Relaxed structures from a DFT study of interstitial H near the interface of pseudomorphic Al0.25Ga0.75N on GaN(0001)

They can include metastable forms and reference structures, such as a clean host or a free molecule. Learned potentials proposed many of the starting structures, and made any amorphous part.

A periodic cell (Al40Ga280HN320, charge +1), relaxed in HSE06:
641
Lattice="12.7344 11.0283 0 -12.7344 11.0283 0 0 0 25.7721" pbc="T T T"
N -0.001 1.84 0.72
N -4.779 4.594 0.712
N -1.591 4.594 0.716
N 1.589 4.594 0.72
N 4.776 4.594 0.72
N -6.369 7.352 0.67
N -3.185 7.355 0.712
N -0.001 7.353 0.67
N 3.182 7.355 0.716
N 6.366 7.353 0.67
N -11.142 10.109 0.72
N -7.962 10.109 0.719
N -4.775 10.108 0.716
N -1.595 10.108 0.712
N 1.592 10.109 0.711
N 4.772 10.109 0.711
N 7.959 10.108 0.712
N 11.139 10.108 0.716
N -9.552 12.867 0.676
N -6.369 12.869 0.719
N -3.185 12.866 0.67
N -0.001 12.869 0.711
N 3.182 12.867 0.666
N 6.366 12.869 0.711
N 9.549 12.866 0.67
N -4.779 15.622 0.716
N -1.591 15.622 0.712
N 1.589 15.622 0.711
N 4.776 15.622 0.711
N -3.185 18.383 0.712
N -0.001 18.381 0.67
N 3.182 18.383 0.716
Ga -3.186 3.671 1.335
Ga 3.182 3.671 1.341
Ga -4.781 6.436 1.334
Ga -1.589 6.437 1.335
Ga 1.585 6.437 1.338
Ga 4.779 6.437 1.338
Ga -6.368 9.184 1.338
Ga -3.184 9.19 1.347
Ga -0.001 9.186 1.334
Ga 3.182 9.192 1.347
Ga 6.365 9.186 1.334
Ga 9.548 9.19 1.347
Ga -11.139 11.95 1.341
Ga -7.965 11.95 1.341
Ga -4.771 11.95 1.338
Ga -1.597 11.95 1.334
Ga 1.596 11.951 1.333
Ga 4.769 11.951 1.333
Ga 7.961 11.95 1.334
Ga 11.136 11.95 1.338
Ga -3.184 14.699 1.335
Ga -0.001 14.704 1.347
Ga 3.182 14.698 1.333
Ga 6.365 14.704 1.347
Ga -4.781 17.465 1.335
Ga -1.589 17.464 1.334
Ga 1.585 17.463 1.335
Ga 4.779 17.463 1.335
Ga -0.002 20.212 1.338
Ga -0.002 3.677 1.353
Ga -9.552 9.19 1.353
Ga -6.368 14.705 1.353
N -3.186 3.674 3.292
N -0.001 3.676 3.308
N 3.182 3.673 3.301
N -4.778 6.434 3.292
N -1.592 6.435 3.292
N 1.588 6.434 3.297
N 4.776 6.434 3.297
N -9.552 9.191 3.308
N -6.369 9.188 3.297
N -3.184 9.19 3.3
N -0.001 9.189 3.292
N 3.182 9.192 3.3
N 6.365 9.189 3.292
N 9.548 9.19 3.3
N -11.141 11.949 3.301
N -7.963 11.949 3.301
N -4.775 11.949 3.297
N -1.594 11.948 3.292
N 1.592 11.949 3.291
N 4.772 11.949 3.291
N 7.959 11.948 3.292
N 11.14 11.949 3.297
N -6.369 14.704 3.308
N -3.184 14.703 3.292
N -0.001 14.704 3.299
N 3.182 14.702 3.291
N 6.366 14.704 3.299
N -4.778 17.463 3.292
N -1.592 17.462 3.292
N 1.588 17.461 3.292
N 4.776 17.461 3.292
N -0.001 20.217 3.297
Ga -0.001 1.836 3.933
Ga -4.777 4.596 3.926
Ga -1.597 4.597 3.926
Ga 1.593 4.597 3.933
Ga 4.772 4.597 3.933
Ga -6.369 7.35 3.929
Ga -3.185 7.351 3.927
Ga -0.003 7.354 3.929
Ga 3.182 7.354 3.926
Ga 6.367 7.354 3.929
Ga -11.146 10.111 3.933
Ga -7.959 10.111 3.933
Ga -4.776 10.109 3.926
Ga -1.592 10.11 3.926
Ga 1.59 10.111 3.926
Ga 4.775 10.111 3.927
Ga 7.956 10.11 3.926
Ga 11.14 10.109 3.926
Ga -9.552 12.867 3.939
Ga -6.369 12.864 3.933
Ga -3.183 12.867 3.929
Ga -0.001 12.866 3.926
Ga 3.182 12.866 3.93
Ga 6.365 12.866 3.926
Ga 9.547 12.867 3.929
Ga -4.773 15.625 3.926
Ga -1.593 15.624 3.926
Ga 1.592 15.622 3.927
Ga 4.773 15.622 3.927
Ga -3.185 18.38 3.927
Ga -0.001 18.378 3.929
Ga 3.182 18.376 3.926
N 0.001 1.835 5.896
N -4.778 4.595 5.884
N -1.597 4.597 5.883
N 1.594 4.595 5.896
N 4.77 4.595 5.896
N -6.369 7.35 5.886
N -3.186 7.352 5.885
N -0.003 7.354 5.886
N 3.182 7.356 5.883
N 6.367 7.354 5.886
N -11.146 10.113 5.896
N -7.959 10.113 5.896
N -4.774 10.108 5.883
N -1.593 10.11 5.884
N 1.59 10.111 5.884
N 4.774 10.111 5.884
N 7.957 10.11 5.884
N 11.139 10.108 5.883
N -9.552 12.867 5.904
N -6.371 12.863 5.896
N -3.183 12.867 5.885
N -0.001 12.866 5.884
N 3.182 12.866 5.886
N 6.365 12.866 5.884
N 9.547 12.867 5.885
N -4.773 15.625 5.883
N -1.592 15.623 5.884
N 1.591 15.622 5.884
N 4.773 15.622 5.884
N -3.184 18.38 5.885
N -0.001 18.378 5.886
N 3.182 18.376 5.883
Ga -3.188 3.677 6.518
Ga -0.007 3.68 6.511
Ga 3.182 3.675 6.532
Ga -4.776 6.432 6.518
Ga -1.595 6.435 6.518
Ga 1.591 6.441 6.513
Ga 4.774 6.441 6.513
Ga -9.552 9.183 6.511
Ga -6.362 9.186 6.513
Ga -3.182 9.19 6.518
Ga -0.001 9.194 6.518
Ga 3.182 9.195 6.518
Ga 6.365 9.194 6.518
Ga 9.547 9.19 6.518
Ga -11.142 11.948 6.532
Ga -7.962 11.948 6.532
Ga -4.77 11.944 6.513
Ga -1.59 11.947 6.518
Ga 1.591 11.948 6.519
Ga 4.774 11.948 6.519
Ga 7.955 11.947 6.518
Ga 11.135 11.944 6.513
Ga -6.363 14.708 6.511
Ga -3.182 14.705 6.518
Ga -0.001 14.704 6.519
Ga 3.182 14.704 6.519
Ga 6.365 14.704 6.519
Ga -4.775 17.463 6.518
Ga -1.594 17.46 6.518
Ga 1.59 17.458 6.518
Ga 4.774 17.458 6.518
Ga -0.007 20.215 6.513
N -3.187 3.676 8.475
N -0.009 3.681 8.47
N 3.182 3.67 8.514
N -4.774 6.431 8.475
N -1.594 6.435 8.476
N 1.59 6.443 8.47
N 4.774 6.443 8.47
N -9.552 9.18 8.47
N -6.361 9.185 8.47
N -3.183 9.19 8.478
N -0.001 9.194 8.475
N 3.182 9.194 8.479
N 6.365 9.194 8.475
N 9.547 9.19 8.478
N -4.768 11.943 8.47
N -1.59 11.947 8.475
N 1.591 11.948 8.476
N 4.773 11.948 8.476
N 7.954 11.947 8.475
N 11.133 11.943 8.47
N -11.138 11.951 8.514
N -7.966 11.951 8.514
N -6.36 14.709 8.47
N -3.183 14.704 8.475
N -0.001 14.704 8.478
N 3.182 14.704 8.476
N 6.365 14.704 8.478
N -4.776 17.464 8.476
N -1.596 17.459 8.475
N 1.589 17.459 8.476
N 4.775 17.459 8.476
N -0.009 20.213 8.47
Ga -0.025 1.846 9.088
Ga -4.778 4.594 9.112
Ga -1.603 4.601 9.11
Ga 1.572 4.612 9.088
Ga 4.792 4.612 9.088
Ga -6.366 7.345 9.107
Ga -3.186 7.352 9.112
Ga -0.005 7.36 9.107
Ga 3.182 7.358 9.109
Ga 6.37 7.36 9.107
Ga -11.149 10.085 9.088
Ga -7.955 10.085 9.088
Ga -4.773 10.107 9.109
Ga -1.591 10.112 9.112
Ga 1.589 10.113 9.112
Ga 4.775 10.113 9.112
Ga 7.955 10.112 9.112
Ga 11.138 10.107 9.109
Ga -9.552 12.867 9.141
Ga -6.345 12.874 9.088
Ga -3.177 12.867 9.107
Ga 0.001 12.865 9.112
Ga 3.182 12.867 9.11
Ga 6.363 12.865 9.112
Ga 9.542 12.867 9.107
Ga -4.767 15.629 9.11
Ga -1.592 15.623 9.112
Ga 1.592 15.621 9.112
Ga 4.773 15.621 9.112
Ga -3.184 18.38 9.112
Ga -0.004 18.373 9.107
Ga 3.182 18.368 9.11
N -0.04 1.848 11.043
N 1.562 4.625 11.043
N 4.802 4.625 11.043
N -11.155 10.07 11.043
N -7.949 10.071 11.043
N -6.33 12.876 11.043
N -4.776 4.594 11.07
N -1.601 4.6 11.069
N -6.366 7.341 11.063
N -3.187 7.35 11.07
N -0.009 7.362 11.063
N 3.182 7.352 11.07
N 6.374 7.362 11.063
N -4.779 10.11 11.07
N -1.592 10.114 11.07
N 1.588 10.112 11.071
N 4.777 10.112 11.071
N 7.957 10.114 11.07
N 11.143 10.11 11.07
N -3.174 12.869 11.062
N 0.002 12.864 11.07
N 3.182 12.866 11.065
N 6.362 12.864 11.07
N 9.539 12.869 11.062
N -4.769 15.628 11.069
N -1.594 15.622 11.07
N 1.593 15.622 11.07
N 4.771 15.622 11.07
N -3.183 18.378 11.07
N -0.004 18.369 11.062
N 3.182 18.371 11.069
N -9.552 12.867 11.252
Ga 3.182 3.813 11.623
Ga -11.262 11.879 11.623
Ga -7.842 11.879 11.623
Ga -3.19 3.675 11.709
Ga -0.014 3.684 11.694
Ga -4.776 6.428 11.71
Ga -1.595 6.438 11.709
Ga 1.577 6.462 11.709
Ga 4.788 6.462 11.709
Ga -9.552 9.175 11.694
Ga -6.352 9.164 11.709
Ga -3.181 9.189 11.697
Ga -0.003 9.196 11.71
Ga 3.182 9.197 11.698
Ga 6.368 9.196 11.71
Ga 9.545 9.189 11.697
Ga -4.746 11.946 11.709
Ga -1.587 11.95 11.71
Ga 1.594 11.95 11.71
Ga 4.77 11.95 11.71
Ga 7.952 11.95 11.71
Ga 11.11 11.946 11.709
Ga -6.356 14.712 11.694
Ga -3.18 14.703 11.709
Ga 0 14.703 11.698
Ga 3.182 14.7 11.71
Ga 6.364 14.703 11.698
Ga -4.775 17.467 11.709
Ga -1.594 17.456 11.71
Ga 1.588 17.456 11.709
Ga 4.777 17.456 11.709
Ga -0.018 20.192 11.709
Al -9.552 12.867 13.384
N 0.003 3.674 13.641
N 3.182 3.677 13.603
N -9.552 9.195 13.641
N -3.185 9.191 13.646
N 3.182 9.19 13.646
N 9.55 9.191 13.646
N -11.144 11.947 13.603
N -7.96 11.947 13.603
N -6.373 14.702 13.641
N -0.002 14.705 13.646
N 6.366 14.705 13.646
N -3.183 3.641 13.67
N -1.562 6.45 13.669
N 1.56 6.449 13.669
N 4.805 6.449 13.669
N -4.806 6.451 13.67
N -6.371 9.156 13.669
N -0.002 9.156 13.67
N 6.366 9.156 13.67
N -4.748 11.966 13.669
N -1.623 11.965 13.67
N 1.621 11.965 13.67
N 4.744 11.965 13.67
N 7.988 11.965 13.67
N 11.113 11.966 13.669
N -3.187 14.67 13.67
N 3.182 14.67 13.67
N -4.808 17.478 13.669
N -1.563 17.479 13.67
N 1.561 17.48 13.67
N 4.804 17.48 13.67
N 0.001 20.184 13.669
Ga -0.001 1.843 14.286
Ga -4.779 4.594 14.289
Ga -1.593 4.596 14.288
Ga 1.587 4.593 14.286
Ga 4.778 4.593 14.286
Al -6.368 7.35 14.274
Ga -3.185 7.354 14.289
Al -0.003 7.354 14.274
Ga 3.182 7.356 14.288
Al 6.368 7.354 14.274
Ga -11.14 10.107 14.286
Ga -7.965 10.107 14.286
Ga -4.774 10.108 14.288
Ga -1.594 10.109 14.289
Ga 1.592 10.11 14.288
Ga 4.772 10.11 14.288
Ga 7.959 10.109 14.289
Ga 11.138 10.108 14.288
Ga -6.369 12.871 14.286
Al -3.183 12.867 14.275
Ga 0 12.869 14.289
Al 3.182 12.867 14.274
Ga 6.365 12.869 14.289
Al 9.547 12.867 14.275
Ga -4.777 15.624 14.288
Ga -1.591 15.622 14.289
Ga 1.589 15.622 14.288
Ga 4.775 15.622 14.288
Ga -3.185 18.382 14.288
Al -0.002 18.378 14.274
Ga 3.182 18.38 14.288
H -9.552 12.866 15.422
N 0.004 1.869 16.241
N -4.806 4.578 16.244
N -1.558 4.575 16.243
N 1.566 4.575 16.241
N 4.798 4.575 16.241
N -6.369 7.352 16.168
N -3.184 7.387 16.244
N -0.002 7.352 16.168
N 3.182 7.386 16.244
N 6.367 7.352 16.168
N -11.115 10.098 16.241
N -7.989 10.098 16.241
N -4.747 10.092 16.244
N -1.624 10.092 16.244
N 1.621 10.091 16.244
N 4.744 10.092 16.244
N 7.989 10.092 16.244
N 11.112 10.092 16.244
N -6.374 12.897 16.241
N -3.185 12.867 16.169
N -0.001 12.902 16.244
N 3.182 12.867 16.169
N 6.366 12.902 16.244
N 9.55 12.867 16.169
N -4.812 15.603 16.243
N -1.564 15.606 16.244
N 1.56 15.608 16.244
N 4.804 15.608 16.244
N -3.185 18.415 16.244
N -0.001 18.38 16.168
N 3.182 18.422 16.243
N -9.552 12.866 16.428
Al 0.001 3.675 16.85
Ga -4.783 6.436 16.85
Al -9.552 9.193 16.85
Al -3.184 9.19 16.846
Ga -0.002 9.184 16.85
Al 3.182 9.192 16.845
Ga 6.366 9.184 16.85
Al 9.548 9.19 16.846
Ga -1.598 11.952 16.85
Ga 1.598 11.952 16.849
Ga 4.766 11.952 16.849
Ga 7.963 11.952 16.85
Al -6.371 14.703 16.85
Al -0.001 14.705 16.845
Ga 3.182 14.696 16.849
Al 6.366 14.705 16.845
Ga -1.587 17.464 16.85
Ga -3.185 3.668 16.85
Ga 3.182 3.729 16.913
Ga -1.586 6.437 16.85
Ga 1.58 6.445 16.851
Ga 4.784 6.445 16.851
Ga -6.364 9.176 16.851
Ga -11.19 11.921 16.913
Ga -7.915 11.921 16.913
Ga -4.762 11.951 16.851
Ga 11.126 11.951 16.851
Ga -3.185 14.697 16.85
Ga -4.784 17.465 16.85
Ga 1.584 17.465 16.85
Ga 4.781 17.465 16.85
Ga -0.006 20.204 16.851
N 0.002 3.674 18.741
N -9.552 9.194 18.741
N -3.186 9.191 18.737
N 3.182 9.189 18.737
N 9.55 9.191 18.737
N -6.372 14.703 18.741
N -0.002 14.705 18.736
N 6.366 14.705 18.736
N -3.184 3.639 18.806
N 3.182 3.651 18.846
N -4.809 6.452 18.805
N -1.56 6.451 18.806
N 1.557 6.451 18.806
N 4.807 6.451 18.806
N -6.37 9.153 18.806
N -0.002 9.153 18.805
N 6.366 9.153 18.805
N -11.122 11.96 18.846
N -7.982 11.96 18.846
N -4.745 11.967 18.806
N -1.626 11.966 18.805
N 1.623 11.966 18.805
N 4.742 11.966 18.805
N 7.99 11.966 18.805
N 11.109 11.967 18.806
N -3.186 14.667 18.806
N 3.182 14.668 18.805
N -4.81 17.48 18.806
N -1.561 17.48 18.805
N 1.558 17.482 18.805
N 4.806 17.482 18.805
N 0 20.181 18.806
Ga -0.011 1.849 19.434
Ga -4.784 4.591 19.412
Ga -1.587 4.592 19.414
Ga 1.576 4.598 19.434
Ga 4.788 4.598 19.434
Al -6.368 7.351 19.412
Ga -3.185 7.36 19.412
Al -0.002 7.354 19.412
Ga 3.182 7.361 19.414
Al 6.367 7.354 19.412
Ga -11.139 10.095 19.434
Ga -7.965 10.095 19.434
Ga -4.769 10.105 19.414
Ga -1.6 10.106 19.412
Ga 1.597 10.106 19.411
Ga 4.767 10.106 19.411
Ga 7.965 10.106 19.412
Ga 11.134 10.105 19.414
Al -9.552 12.867 19.434
Ga -6.359 12.878 19.434
Al -3.183 12.867 19.412
Ga -0.001 12.875 19.411
Al 3.182 12.867 19.409
Ga 6.365 12.875 19.411
Al 9.548 12.867 19.412
Ga -4.783 15.62 19.414
Ga -1.586 15.619 19.412
Ga 1.584 15.619 19.411
Ga 4.781 15.619 19.411
Ga -3.185 18.388 19.412
Al -0.002 18.379 19.412
Ga 3.182 18.387 19.414
N -6.368 7.352 21.3
N -0.001 7.352 21.3
N 6.366 7.352 21.3
N -9.552 12.866 21.317
N -3.185 12.866 21.3
N 3.182 12.867 21.298
N 9.55 12.866 21.3
N -0.002 18.381 21.3
N -0.004 1.877 21.384
N -4.809 4.577 21.368
N -1.561 4.577 21.371
N 1.555 4.578 21.384
N 4.809 4.578 21.384
N -3.185 7.39 21.369
N 3.182 7.389 21.37
N -11.112 10.087 21.384
N -7.993 10.087 21.384
N -4.745 10.091 21.37
N -1.626 10.091 21.368
N 1.623 10.091 21.368
N 4.742 10.091 21.368
N 7.99 10.091 21.368
N 11.11 10.091 21.37
N -6.366 12.906 21.384
N -0.001 12.904 21.367
N 6.366 12.904 21.367
N -4.809 15.605 21.371
N -1.561 15.605 21.368
N 1.558 15.605 21.368
N 4.806 15.605 21.368
N -3.185 18.418 21.369
N 3.182 18.418 21.37
Ga -3.186 3.668 21.974
Al -0.004 3.678 21.986
Ga 3.182 3.67 21.985
Ga -4.784 6.437 21.974
Ga -1.586 6.438 21.975
Ga 1.582 6.442 21.98
Ga 4.782 6.441 21.98
Al -9.552 9.187 21.986
Ga -6.366 9.179 21.981
Al -3.184 9.19 21.975
Ga -0.001 9.183 21.973
Al 3.182 9.191 21.974
Ga 6.366 9.183 21.973
Al 9.549 9.19 21.975
Ga -11.138 11.951 21.985
Ga -7.966 11.951 21.985
Ga -4.766 11.951 21.981
Ga -1.6 11.952 21.973
Ga 1.598 11.952 21.972
Ga 4.766 11.952 21.972
Ga 7.964 11.952 21.973
Ga 11.13 11.951 21.981
Al -6.365 14.706 21.986
Ga -3.184 14.696 21.974
Al -0.001 14.704 21.973
Ga 3.182 14.696 21.972
Al 6.366 14.704 21.973
Ga -4.784 17.467 21.975
Ga -1.586 17.465 21.974
Ga 1.583 17.465 21.974
Ga 4.782 17.465 21.974
Ga -0.004 20.207 21.981
N -3.185 3.637 23.93
N 3.182 3.637 23.939
N -0.002 3.677 23.877
N -4.811 6.453 23.929
N -1.559 6.453 23.931
N 1.556 6.454 23.935
N 4.808 6.454 23.935
N -9.552 9.19 23.876
N -6.368 9.151 23.935
N -3.185 9.191 23.867
N -0.001 9.151 23.929
N 3.182 9.19 23.867
N 6.366 9.151 23.929
N 9.55 9.191 23.867
N -11.11 11.967 23.939
N -7.994 11.967 23.939
N -4.742 11.967 23.935
N -1.627 11.968 23.929
N 1.625 11.967 23.928
N 4.74 11.967 23.928
N 7.992 11.968 23.929
N 11.106 11.967 23.935
N -6.368 14.705 23.877
N -3.185 14.665 23.93
N -0.001 14.705 23.866
N 3.182 14.665 23.928
N 6.366 14.705 23.866
N -4.811 17.481 23.931
N -1.559 17.481 23.929
N 1.556 17.482 23.93
N 4.808 17.482 23.93
N -0.002 20.179 23.935
Ga -0.002 1.843 24.539
Ga -4.782 4.593 24.531
Ga -1.59 4.594 24.536
Ga 1.586 4.594 24.539
Ga 4.779 4.594 24.539
Al -6.368 7.351 24.543
Ga -3.185 7.358 24.531
Al -0.002 7.353 24.543
Ga 3.182 7.359 24.535
Al 6.366 7.353 24.543
Ga -11.14 10.106 24.539
Ga -7.964 10.106 24.538
Ga -4.771 10.106 24.536
Ga -1.597 10.107 24.531
Ga 1.595 10.108 24.53
Ga 4.77 10.108 24.53
Ga 7.962 10.107 24.531
Ga 11.136 10.106 24.536
Al -9.552 12.867 24.549
Ga -6.367 12.871 24.538
Al -3.184 12.867 24.543
Ga -0.001 12.872 24.53
Al 3.182 12.867 24.539
Ga 6.365 12.872 24.53
Al 9.548 12.867 24.543
Ga -4.78 15.622 24.536
Ga -1.588 15.621 24.531
Ga 1.586 15.62 24.53
Ga 4.778 15.62 24.53
Ga -3.185 18.386 24.531
Al -0.002 18.38 24.543
Ga 3.182 18.384 24.535
